Relaxed structures from a DFT study of an adlayer of (CH3)3CN on Si-terminated hexagonal MoSi2(10-11)

They can include metastable forms and reference structures, such as a clean host or a free molecule. Learned potentials proposed many of the starting structures, and made any amorphous part.

A slab (C20H45Mo18N5Si42), relaxed in rev-vdW-DF2 with the first 27 atoms held:
130
Lattice="10.3614 0 0 -1.1248 10.3002 0 0 0 25" pbc="T T F"
Si 4.466 0.665 6
Si 9.451 2.389 6.018
Si 7.545 4.098 6
Si 2.169 5.822 6.018
Si 0.262 7.532 6
Si 5.248 9.255 6.018
Si 1.502 1.751 6.596
Si 4.58 5.184 6.596
Si 7.659 8.617 6.596
Si 7.383 1.099 7.139
Mo 5.476 2.832 7.148
Si 0.1 4.532 7.139
Mo 8.555 6.265 7.148
Si 3.179 7.965 7.139
Mo 1.273 9.699 7.148
Mo 9.818 0.487 7.717
Mo 2.536 3.92 7.717
Mo 5.614 7.354 7.717
Si 3.408 1.566 8.296
Mo 8.417 3.292 8.287
Si 6.487 4.999 8.296
Mo 1.134 6.726 8.287
Si -0.796 8.433 8.296
Mo 4.213 10.159 8.287
Si 0.491 2.657 8.839
Si 3.57 6.09 8.839
Si 6.649 9.524 8.839
Si 1.396 0.38 9.348
Si 6.383 2.107 9.378
Si 4.468 3.805 9.393
Si 9.449 5.526 9.41
Si 7.551 7.221 9.357
Si 2.157 8.956 9.403
Si 8.787 1.479 10.024
Si 1.472 4.905 10.063
Si 4.56 8.293 10.097
Si 4.269 0.824 10.45
Si 0.09 7.725 10.518
Mo 8.48 9.399 10.511
Mo 2.345 2.555 10.612
Si 7.365 4.269 10.599
Mo 5.407 5.941 10.671
Mo 6.678 0.182 11.088
Mo 9.79 3.623 11.187
Mo 2.473 7.092 11.176
Mo 1.031 9.912 11.538
Mo 5.259 2.921 11.588
Mo 8.464 6.5 11.563
Si 0.289 1.244 11.742
Si 6.526 8.137 11.731
Si 3.303 4.728 11.812
Si 7.674 2.3 12.146
Si 3.433 9.357 12.145
Si 0.449 5.904 12.174
Si 8.62 0.04 12.725
Si 3.396 1.522 12.793
Si 9.409 8.641 12.817
Si 1.811 3.468 13.116
H 8.048 4.544 13.105
Si 5.086 7.053 13.116
Si 5.411 4.673 13.156
N 0.327 4.463 13.325
N 3.537 7.933 13.254
H 8.484 6.318 13.596
C 8.41 5.224 13.888
N 8.158 9.34 14.015
H -0.011 1.373 14.232
N 2.532 2.312 14.222
H 1.02 8.595 14.304
N 5.427 5.881 14.441
C 9.724 4.714 14.457
H 1.995 6.386 14.536
H 8.979 2.691 14.629
H 1.971 10.046 14.553
H 7.673 5.253 14.676
C 3.099 8.162 14.681
H 4.521 9.775 14.74
H 1.205 0.241 14.758
H 5.199 2.521 14.787
C 1.863 9.008 14.873
H 0.048 6.721 14.964
C 0.273 0.718 15.059
H 4.626 0.89 15.082
H 7.463 7.273 15.119
H 7.81 0.974 15.176
C 9.464 3.455 15.249
C 2.724 6.812 15.233
H 3.567 6.145 15.25
H 5.188 8.274 15.325
C 4.279 8.882 15.333
C 8.46 9.982 15.332
H 3.684 4.446 15.395
C 4.612 1.907 15.478
H 6.738 3.865 15.478
C -0.137 5.756 15.452
C 3.163 2.384 15.595
H 0.052 3.072 15.631
C 8.314 0.321 15.908
H 0.44 1.318 15.947
C 5.898 5.891 15.908
H 1.628 8.985 15.948
H 2.048 4.156 16.04
H 0.773 5.431 15.958
H -0.649 8.292 15.956
H 8.82 3.669 16.109
C 3.09 3.813 16.056
C 7.007 6.943 16.058
H 9.457 5.901 16.221
H 2.284 6.888 16.236
H 6.467 9.859 16.224
C 6.357 4.47 16.308
C 9.076 9.059 16.407
H 4.066 9.197 16.368
H 5.105 1.879 16.461
H 6.6 7.84 16.535
H 2.402 0.513 16.561
H 7.786 6.57 16.734
H 8.57 0.934 16.788
C 2.554 1.572 16.77
H 5.53 3.914 16.754
H 4.575 7.301 17.038
H 8.336 8.577 17.048
H 1.615 2.008 17.137
H 3.448 3.899 17.09
H 7.143 4.544 17.074
C 4.934 6.273 17.078
H -0.649 9.669 17.067
H 4.085 5.609 17.221
H 3.274 1.648 17.6
H 5.565 6.19 17.979

A slab (C20H45Mo18N5Si42), relaxed in rev-vdW-DF2 with the first 27 atoms held:
130
Lattice="10.3614 0 0 -1.1248 10.3002 0 0 0 25" pbc="T T F"
Si 4.466 0.665 6
Si 9.451 2.389 6.018
Si 7.545 4.098 6
Si 2.169 5.822 6.018
Si 0.262 7.532 6
Si 5.248 9.255 6.018
Si 1.502 1.751 6.596
Si 4.58 5.184 6.596
Si 7.659 8.617 6.596
Si 7.383 1.099 7.139
Mo 5.476 2.832 7.148
Si 0.1 4.532 7.139
Mo 8.555 6.265 7.148
Si 3.179 7.965 7.139
Mo 1.273 9.699 7.148
Mo 9.818 0.487 7.717
Mo 2.536 3.92 7.717
Mo 5.614 7.354 7.717
Si 3.408 1.566 8.296
Mo 8.417 3.292 8.287
Si 6.487 4.999 8.296
Mo 1.134 6.726 8.287
Si -0.796 8.433 8.296
Mo 4.213 10.159 8.287
Si 0.491 2.657 8.839
Si 3.57 6.09 8.839
Si 6.649 9.524 8.839
Si 1.41 0.374 9.368
Si 6.369 2.118 9.408
Si 4.465 3.797 9.351
Si 9.421 5.548 9.417
Si 7.508 7.255 9.388
Si 2.197 8.956 9.436
Si 1.484 4.922 10.047
Si 8.773 1.434 10.065
Si 4.629 8.327 10.159
Mo 5.441 5.938 10.447
Si 4.286 0.842 10.537
Mo 2.348 2.56 10.517
Si 0.136 7.712 10.548
Mo 8.537 9.368 10.526
Si 7.395 4.212 10.574
Mo 6.681 0.249 11.097
Mo 9.818 3.63 11.183
Mo 2.526 7.06 11.204
Mo 5.25 3.003 11.598
Mo 8.319 6.455 11.582
Mo 1.078 9.971 11.62
Si 0.274 1.273 11.717
Si 3.435 4.713 11.765
Si 3.504 9.319 12.23
Si 7.697 2.377 12.336
Si 0.346 6.001 12.291
Si 6.928 8.755 12.298
Si 1.459 3.577 12.74
Si 5.348 6.994 12.662
Si 3.243 1.762 12.829
Si 6.577 5.068 12.817
Si -0.822 8.784 12.918
N 3.837 7.789 13.202
N 9.589 7.01 13.434
N 6.591 3.386 13.467
N 2.257 2.726 14.048
H 4.99 1.366 14.248
H 9.269 4.558 14.401
H 1.92 6.343 14.376
Si 7.749 10.091 14.406
H 1.806 8.977 14.499
H 3.469 5.546 14.638
H 6.63 0.86 14.693
H 0.184 1.248 14.669
H 7.321 6.029 14.711
C 3.546 7.7 14.68
H -0.226 2.948 14.812
H 4.217 3.751 14.819
H 0.549 5.106 14.789
C 6.247 2.998 14.886
C 9.384 6.637 14.892
H 3.305 9.808 14.946
C 5.815 1.547 14.953
C 2.849 6.39 14.955
C -0.507 5.213 15.06
C 2.72 8.893 15.099
H 2.171 0.291 15.283
C 0.301 2.134 15.311
C 7.937 6.689 15.333
H 5.48 6.888 15.261
H 7.527 7.701 15.288
H 5.403 8.667 15.322
C 1.78 2.402 15.427
C 5.137 3.888 15.403
H 5.438 4.943 15.376
H 8.283 2.544 15.487
C 4.835 7.743 15.494
H 0.87 7.567 15.555
C 7.45 3.178 15.802
H 7.762 4.222 15.834
C -0.182 7.562 15.816
H -0.568 8.593 15.791
C 2.421 1.125 15.947
H 3.508 1.22 16.029
H 5.486 1.313 15.971
H 2.633 6.291 16.029
N 7.452 9.902 15.973
H 1.722 4.487 16.144
H 9.741 4.881 16.102
H 2.461 8.832 16.167
H -0.161 1.927 16.278
H 7.866 6.344 16.374
C 2.02 3.496 16.484
H 4.939 3.632 16.454
H 4.579 7.686 16.564
H 7.172 2.89 16.826
H 3.065 3.541 16.802
H 2.025 0.897 16.95
H -0.269 7.195 16.852
H 5.046 9.811 17.3
H 1.415 3.25 17.371
C 7.238 9.886 17.403
H 6.833 1.143 17.566
H 6.648 7.774 17.555
C 6.958 0.083 17.807
H 0.058 0.185 17.848
H 8.391 8.064 17.804
H 9.242 1.533 17.897
C 7.386 8.461 17.986
C 9.396 0.471 18.132
H 5.702 10.265 18.893
H 7.223 8.499 19.074
H 9.289 0.349 19.221

A slab (C24H54Mo18N6Si42), relaxed in rev-vdW-DF2 with the first 27 atoms held:
144
Lattice="10.3614 0 0 -1.1248 10.3002 0 0 0 25" pbc="T T F"
Si 4.466 0.665 6
Si 9.451 2.389 6.018
Si 7.545 4.098 6
Si 2.169 5.822 6.018
Si 0.262 7.532 6
Si 5.248 9.255 6.018
Si 1.502 1.751 6.596
Si 4.58 5.184 6.596
Si 7.659 8.617 6.596
Si 7.383 1.099 7.139
Mo 5.476 2.832 7.148
Si 0.1 4.532 7.139
Mo 8.555 6.265 7.148
Si 3.179 7.965 7.139
Mo 1.273 9.699 7.148
Mo 9.818 0.487 7.717
Mo 2.536 3.92 7.717
Mo 5.614 7.354 7.717
Si 3.408 1.566 8.296
Mo 8.417 3.292 8.287
Si 6.487 4.999 8.296
Mo 1.134 6.726 8.287
Si -0.796 8.433 8.296
Mo 4.213 10.159 8.287
Si 0.491 2.657 8.839
Si 3.57 6.09 8.839
Si 6.649 9.524 8.839
Si 7.547 7.233 9.348
Si 1.392 0.38 9.352
Si 6.379 2.08 9.391
Si 4.481 3.811 9.363
Si 9.444 5.531 9.383
Si 2.176 8.969 9.39
Si 1.482 4.881 10.014
Si 8.785 1.475 10.101
Si 4.585 8.311 10.119
Si 0.102 7.731 10.443
Si 4.288 0.814 10.5
Mo 2.337 2.536 10.625
Si 7.346 4.283 10.569
Mo 8.464 9.407 10.562
Mo 5.412 5.954 10.677
Mo 9.789 3.644 11.117
Mo 2.485 7.08 11.115
Mo 6.678 0.199 11.181
Mo 5.208 2.971 11.544
Mo 8.457 6.486 11.508
Mo 1.048 9.877 11.521
Si 0.334 1.277 11.805
Si 3.284 4.735 11.784
Si 6.536 8.136 11.774
Si 0.445 5.919 12.055
Si 7.587 2.37 12.15
Si 3.445 9.274 12.18
Si -0.84 8.461 12.712
Si 3.284 1.52 12.843
H 8.077 4.958 12.945
Si 9.063 0.023 12.963
Si 1.769 3.477 13.073
N 0.321 4.507 13.181
Si 5.344 4.698 13.156
Si 5.181 7.058 13.275
N 7.729 1.055 13.411
N 3.668 7.959 13.427
H 8.713 6.481 13.823
H 9.746 2.429 13.885
C 8.5 5.402 13.889
H 1.115 8.824 13.867
H 5.18 1.711 14.125
H 1.471 6.44 14.079
N 8.426 9.109 14.119
N 2.278 2.328 14.283
C 9.704 4.555 14.292
H 4.629 9.749 14.347
H 8.186 3.069 14.426
H 2.327 9.928 14.441
H 3.041 5.781 14.517
H 1.357 0.185 14.583
H 6.289 2.976 14.593
C 9.261 3.147 14.552
H 7.692 5.316 14.602
N 5.403 5.789 14.563
C 2.883 7.909 14.699
C 1.851 8.972 14.662
H 6.267 9.176 14.722
C 7.111 1.018 14.791
C 5.963 1.964 14.846
C 2.298 6.531 14.791
H 0.003 7.627 14.857
C 5.501 9.916 14.982
H 4.329 3.626 15.174
H 0.024 1.041 15.252
H 7.3 7.226 15.335
C 0.663 0.174 15.42
C 9.05 9.243 15.487
H 4.158 0.784 15.586
H 9.5 2.88 15.573
C -0.071 5.01 15.627
H 1.388 9.047 15.639
H 0.179 6.049 15.673
C -0.573 7.944 15.729
C 2.658 2.399 15.772
H 0.83 4.434 15.817
H 2.923 4.504 15.771
H 1.941 6.337 15.803
H 5.585 1.976 15.864
C 3.528 3.613 15.914
H 7.471 4.281 15.868
H 9.057 7.172 15.946
C 3.563 8.218 16.05
H 5.226 9.79 16.026
H 8.928 1.139 16.121
C 7.884 1.41 16.094
C 5.834 5.78 16.067
H 4.575 7.851 16.124
C 6.739 6.983 16.242
C 3.463 1.194 16.307
H 7.793 2.466 16.326
H 3.549 9.283 16.267
H 1.181 0.31 16.366
H 9.571 4.795 16.434
H 0.515 2.495 16.491
C 6.632 4.541 16.509
H 6.173 7.872 16.511
H 5.995 3.667 16.626
H 0.103 8.005 16.598
H 2.839 0.378 16.668
H 7.14 9.438 16.701
H 2.956 7.747 16.831
C 8.213 9.364 16.821
H 7.378 0.887 16.916
C 1.533 2.589 16.859
H 3.949 3.637 16.923
H 3.719 5.904 16.858
H 7.43 6.797 17.074
H 4.044 1.544 17.176
C 4.747 5.878 17.205
H 1.628 3.571 17.342
H 8.547 10.241 17.389
H 7.049 4.771 17.502
H 8.412 8.499 17.464
H 1.653 1.842 17.657
H 4.923 6.776 17.811
H 4.84 5.024 17.886

A slab (C24H54Mo18N6Si42), relaxed in rev-vdW-DF2 with the first 27 atoms held:
144
Lattice="10.3614 0 0 -1.1248 10.3002 0 0 0 25" pbc="T T F"
Si 4.466 0.665 6
Si 9.451 2.389 6.018
Si 7.545 4.098 6
Si 2.169 5.822 6.018
Si 0.262 7.532 6
Si 5.248 9.255 6.018
Si 1.502 1.751 6.596
Si 4.58 5.184 6.596
Si 7.659 8.617 6.596
Si 7.383 1.099 7.139
Mo 5.476 2.832 7.148
Si 0.1 4.532 7.139
Mo 8.555 6.265 7.148
Si 3.179 7.965 7.139
Mo 1.273 9.699 7.148
Mo 9.818 0.487 7.717
Mo 2.536 3.92 7.717
Mo 5.614 7.354 7.717
Si 3.408 1.566 8.296
Mo 8.417 3.292 8.287
Si 6.487 4.999 8.296
Mo 1.134 6.726 8.287
Si -0.796 8.433 8.296
Mo 4.213 10.159 8.287
Si 0.491 2.657 8.839
Si 3.57 6.09 8.839
Si 6.649 9.524 8.839
Si 7.544 7.238 9.349
Si 1.388 0.378 9.356
Si 6.381 2.074 9.39
Si 4.48 3.809 9.36
Si 9.443 5.537 9.381
Si 2.176 8.974 9.392
Si 1.482 4.882 9.999
Si 8.791 1.459 10.111
Si 4.586 8.305 10.098
Si 4.284 0.824 10.497
Si 7.34 4.26 10.531
Si 0.103 7.751 10.459
Mo 2.326 2.539 10.594
Mo 8.471 9.397 10.636
Mo 5.42 5.953 10.667
Mo 9.786 3.638 11.112
Mo 2.493 7.079 11.101
Mo 6.672 0.194 11.173
Mo 5.205 2.975 11.544
Mo 8.45 6.5 11.507
Mo 1.056 9.893 11.534
Si 0.319 1.278 11.843
Si 3.264 4.724 11.78
Si 6.526 8.153 11.781
Si 0.425 5.912 12.023
Si 3.424 9.269 12.131
Si 7.581 2.312 12.175
H 7.982 4.63 12.727
Si 3.259 1.576 12.805
Si -0.75 8.455 12.855
Si 1.66 3.484 12.992
Si 9.171 0.01 13.126
Si 5.333 4.713 13.134
N 0.256 4.564 13.2
Si 5.141 7.05 13.216
N 3.565 7.861 13.28
N 7.723 0.968 13.44
H 8.359 6.346 13.485
C 8.28 5.221 13.608
H 0.915 7.092 13.959
H 5.026 1.277 14.095
H 2.251 5.914 14.069
N 2.253 2.38 14.209
C 9.546 4.647 14.223
H 1.376 9.483 14.198
H 4.83 9.469 14.181
H 9.992 2.542 14.299
H 7.472 5.174 14.32
N 8.598 9.144 14.338
H 5.978 2.688 14.397
H 8.293 2.927 14.43
N 5.404 5.83 14.525
C 1.798 6.793 14.54
C 2.813 7.891 14.581
H 2.994 10.019 14.626
C 9.284 3.255 14.73
C 7.025 0.881 14.782
C 5.777 1.687 14.778
C 2.235 9.262 14.836
H 4.463 3.534 14.933
H 6.386 9.084 14.919
C 5.519 9.747 14.978
H 1.436 0.401 15.128
H 3.166 4.718 15.087
H -0.713 6.616 15.056
H 7.591 7.074 15.169
H -0.09 1.196 15.282
H 7.02 3.937 15.369
C 9.726 5.59 15.403
C 3.62 3.839 15.547
C 2.623 2.726 15.647
H 1.509 6.538 15.557
H 0.468 8.12 15.591
C 0.536 0.434 15.737
H 5.4 1.749 15.796
H 9.348 3.216 15.816
C 3.624 7.524 15.813
H 4.642 7.885 15.797
C 9.077 9.403 15.785
H 1.042 4.134 15.853
H 3.635 6.447 15.919
H 1.958 9.354 15.886
H 5.012 9.651 15.947
H 0.258 5.486 16.008
C 5.993 5.775 15.993
H 3.785 0.868 16.053
H 8.783 1.175 16.145
C 7.726 1.382 16.074
H 8.886 5.402 16.073
C 6.995 6.902 16.066
H 7.577 2.441 16.231
C 6.61 4.404 16.258
H 6.445 7.817 16.26
C -0.26 8.407 16.333
C 1.474 3.335 16.441
H 3.977 4.097 16.541
C 3.215 1.629 16.569
H 0.69 2.636 16.734
H 5.88 3.709 16.684
H 3.127 7.939 16.705
H 7.006 9.509 16.743
H 0.783 0.743 16.756
H -0.723 7.516 16.759
H 7.218 0.887 16.912
H 7.654 6.748 16.929
H 7.419 4.503 16.997
C 8.054 9.424 16.989
H 2.455 1.124 17.17
H 0.275 8.905 17.16
H 3.891 2.123 17.285
H 1.888 3.78 17.363
C 5.211 6.001 17.359
H 4.283 5.443 17.504
H 5.021 7.052 17.591
H 8.17 8.528 17.606
H 8.304 10.274 17.64
H 5.915 5.641 18.126

A slab (C24H54Mo18N6Si42), relaxed in rev-vdW-DF2 with the first 27 atoms held:
144
Lattice="10.3614 0 0 -1.1248 10.3002 0 0 0 25" pbc="T T F"
Si 4.466 0.665 6
Si 9.451 2.389 6.018
Si 7.545 4.098 6
Si 2.169 5.822 6.018
Si 0.262 7.532 6
Si 5.248 9.255 6.018
Si 1.502 1.751 6.596
Si 4.58 5.184 6.596
Si 7.659 8.617 6.596
Si 7.383 1.099 7.139
Mo 5.476 2.832 7.148
Si 0.1 4.532 7.139
Mo 8.555 6.265 7.148
Si 3.179 7.965 7.139
Mo 1.273 9.699 7.148
Mo 9.818 0.487 7.717
Mo 2.536 3.92 7.717
Mo 5.614 7.354 7.717
Si 3.408 1.566 8.296
Mo 8.417 3.292 8.287
Si 6.487 4.999 8.296
Mo 1.134 6.726 8.287
Si -0.796 8.433 8.296
Mo 4.213 10.159 8.287
Si 0.491 2.657 8.839
Si 3.57 6.09 8.839
Si 6.649 9.524 8.839
Si 1.389 0.38 9.36
Si 6.366 2.098 9.393
Si 4.468 3.814 9.36
Si 9.445 5.531 9.393
Si 7.547 7.247 9.36
Si 2.162 8.964 9.393
Si 8.783 1.466 10.102
Si 1.501 4.9 10.101
Si 4.58 8.333 10.101
Si 4.282 0.833 10.487
Si 7.361 4.265 10.487
Si 0.078 7.699 10.488
Mo 2.311 2.539 10.625
Mo 5.39 5.972 10.625
Mo 8.469 9.406 10.625
Mo 6.681 0.229 11.146
Mo 9.759 3.663 11.146
Mo 2.477 7.096 11.146
Mo 5.246 2.995 11.513
Mo 8.325 6.428 11.513
Mo 1.043 9.862 11.513
Si 0.349 1.327 11.8
Si 3.427 4.76 11.8
Si 6.506 8.193 11.8
Si 7.655 2.443 12.147
Si 0.372 5.877 12.147
Si 3.452 9.311 12.146
Si 3.277 1.48 12.805
Si 6.357 4.914 12.807
Si 9.434 8.345 12.806
Si 9.232 0.085 13.081
Si 1.948 3.518 13.081
Si 5.027 6.952 13.081
N 7.822 1.102 13.362
N 0.538 4.535 13.362
N 3.617 7.968 13.36
H 5.212 1.853 13.875
H 8.293 5.301 13.875
H 1.009 8.73 13.873
H 8.732 3.007 14.191
H 1.451 6.436 14.189
H 4.538 9.863 14.19
N 2.403 2.304 14.269
H 6.389 3.062 14.326
N 5.482 5.739 14.269
H 9.477 6.503 14.332
N 8.563 9.171 14.269
H 2.193 9.934 14.327
H -0.001 2.385 14.473
H 3.081 5.817 14.471
H 6.169 9.249 14.477
C 5.99 2.091 14.614
C 9.072 5.533 14.615
C 1.789 8.964 14.612
C 7.079 1.08 14.657
C -0.205 4.516 14.657
C 2.874 7.948 14.655
C 9.627 3.128 14.803
C 2.347 6.56 14.801
C 5.431 9.99 14.804
H 1.356 0.315 14.946
H 4.435 3.744 14.943
H 7.512 7.182 14.946
H 4.344 0.744 15.364
H 7.422 4.181 15.356
H 0.144 7.616 15.365
H 5.576 2.19 15.606
H 8.657 5.63 15.607
H 1.374 9.063 15.605
C 2.905 2.384 15.716
C 5.984 5.818 15.716
C 9.064 9.252 15.717
C 0.678 0.19 15.79
H 0.042 1.069 15.792
H 9.389 2.954 15.844
C 3.758 3.62 15.789
H 3.123 4.501 15.792
H 2.109 6.385 15.842
C 6.838 7.054 15.793
H 6.203 7.935 15.803
H 5.191 9.816 15.845
C 7.778 1.435 15.994
C 0.496 4.867 15.993
C 3.575 8.299 15.991
C 3.709 1.148 16.145
H 8.798 1.094 16.064
H 1.516 4.525 16.06
C 6.789 4.581 16.139
C -0.491 8.018 16.145
H 4.594 7.955 16.056
H 7.739 2.497 16.203
H 0.46 5.929 16.205
H 3.541 9.361 16.202
H 3.056 0.354 16.496
H 6.135 3.786 16.488
H 9.218 7.223 16.497
H 1.223 0.185 16.738
H 0.845 2.555 16.661
H 4.304 3.615 16.736
H 3.924 5.984 16.662
H 7.386 7.044 16.738
H 7.004 9.424 16.661
H 7.2 0.953 16.794
H -0.08 4.384 16.793
H 2.999 7.817 16.791
C 1.896 2.522 16.929
C 4.975 5.953 16.929
C 8.054 9.388 16.929
H 4.35 1.429 16.997
H 7.431 4.859 16.992
H 0.149 8.301 16.999
H 2.127 3.429 17.501
H 5.204 6.86 17.502
H 8.286 10.295 17.503
H 2.027 1.687 17.627
H 5.109 5.117 17.627
H 8.184 8.552 17.625
